Relaxed surfaces of P3BO8Li6 (Pm)

Miller indices refer to the conventional cell with roughly a = 5.3 Å, b = 6.2 Å, c = 23.3 Å, beta = 94.4°. A slab's termination, or an adsorbate's site, needn't be the most stable one. Unless it was free, the lattice is the bulk crystal's, which may come from another functional.

A (001) slab (4 B, 24 Li, 32 O and 12 P atoms), relaxed in r2SCAN+rVV10 with the first 41 atoms held:
72
Lattice="5.358 0 0 0 6.2096 0 0 0 34.3097" pbc="T T F"
O 4.305 3.105 10.967
O 0.87 0 12.419
P 4.317 3.105 12.521
O 3.588 1.836 13.022
O 0.434 3.105 12.996
O 3.588 4.374 13.022
Li 4.458 0 13.071
Li 1.641 1.567 13.095
Li 1.641 4.643 13.095
Li 3.505 1.533 15.02
Li 0.688 3.105 15.035
Li 3.505 4.676 15.02
O 4.711 0 15.069
O 1.556 1.274 15.07
O 1.556 4.936 15.07
P 0.822 0 15.559
O 4.278 3.105 15.786
O 0.822 0 17.106
P 4.274 3.105 17.334
Li 4.408 0 17.849
O 3.539 1.835 17.826
O 0.381 3.105 17.832
O 3.539 4.375 17.826
Li 1.592 1.571 17.872
Li 1.592 4.639 17.872
O 4.67 0 19.848
Li 3.46 1.534 19.806
Li 0.643 3.105 19.829
Li 3.46 4.676 19.806
O 1.512 1.27 19.854
O 1.512 4.939 19.854
P 0.777 0 20.346
O 4.229 3.105 20.574
O 0.774 0 21.894
P 4.229 3.105 22.121
Li 4.364 0 22.643
O 3.496 1.832 22.611
O 0.34 3.105 22.611
O 3.496 4.378 22.611
Li 1.547 1.571 22.658
Li 1.547 4.638 22.658
P 0.797 0 6.971
B 2.582 0 7.175
P 3.482 1.55 7.283
B 5.278 1.549 7.251
B 2.59 3.105 7.345
P 3.482 4.66 7.283
B 5.278 4.66 7.251
P 0.797 3.105 7.503
O 4.741 0 10.416
O 1.598 1.28 10.405
Li 3.505 1.433 10.427
Li 3.505 4.777 10.427
O 1.598 4.93 10.405
Li 0.863 3.105 10.515
P 0.861 0 10.861
Li 3.413 1.541 24.586
Li 0.587 3.105 24.611
Li 3.413 4.668 24.586
O 4.619 0 24.682
O 1.464 1.27 24.658
O 1.464 4.94 24.658
P 0.735 0 25.158
O 4.176 3.105 25.271
O 0.75 0 26.71
P 4.195 3.105 26.832
Li 4.192 0 27.169
Li 1.557 1.68 27.228
Li 1.557 4.53 27.228
O 3.462 1.823 27.29
O 0.32 3.105 27.262
O 3.462 4.387 27.29

A (001) slab (4 B, 24 Li, 32 O and 12 P atoms), relaxed in r2SCAN+rVV10 with the first 40 atoms held:
72
Lattice="5.358 0 0 0 6.2096 0 0 0 34.4215" pbc="T T F"
Li 3.505 1.533 11.645
Li 3.505 4.676 11.645
O 4.711 0 11.695
O 1.556 1.274 11.696
Li 0.688 3.105 11.661
O 1.556 4.936 11.696
P 0.822 0 12.185
O 4.278 3.105 12.411
O 0.822 0 13.732
P 4.274 3.105 13.959
Li 4.408 0 14.474
Li 1.592 1.571 14.498
O 3.539 1.835 14.452
O 0.381 3.105 14.458
O 3.539 4.375 14.452
Li 1.592 4.639 14.498
Li 3.46 1.534 16.431
Li 3.46 4.676 16.431
O 4.67 0 16.473
O 1.512 1.27 16.479
Li 0.643 3.105 16.455
O 1.512 4.939 16.479
P 0.777 0 16.971
O 4.229 3.105 17.199
O 0.774 0 18.52
P 4.229 3.105 18.746
O 3.496 1.832 19.236
O 0.34 3.105 19.236
O 3.496 4.378 19.236
Li 4.364 0 19.269
Li 1.547 1.571 19.284
Li 1.547 4.638 19.284
Li 3.412 1.539 21.212
Li 0.593 3.105 21.23
Li 3.412 4.671 21.212
O 4.618 0 21.306
O 1.463 1.27 21.284
O 1.463 4.94 21.284
P 0.734 0 21.783
O 4.185 3.105 21.892
O 4.732 0 7.045
O 1.59 1.282 7.015
O 1.59 4.928 7.015
Li 3.495 1.425 7.076
Li 0.86 3.105 7.138
Li 3.495 4.784 7.076
P 0.857 0 7.473
O 4.301 3.105 7.594
O 0.877 0 9.034
P 4.316 3.105 9.147
O 3.587 1.835 9.647
O 0.433 3.105 9.622
O 3.587 4.374 9.647
Li 4.465 0 9.693
Li 1.639 1.563 9.721
Li 1.639 4.646 9.721
O 0.744 0 23.337
P 4.185 3.105 23.451
Li 4.188 0 23.798
Li 1.538 1.671 23.887
O 3.445 1.824 23.901
O 0.302 3.105 23.908
O 3.445 4.385 23.901
Li 1.538 4.538 23.887
P 4.443 0 26.88
B 0.877 0 27.048
P 1.768 1.556 27.116
B 3.566 1.558 27.132
P 1.768 4.654 27.116
B 3.566 4.651 27.132
B 0.867 3.105 27.223
P 4.439 3.105 27.455
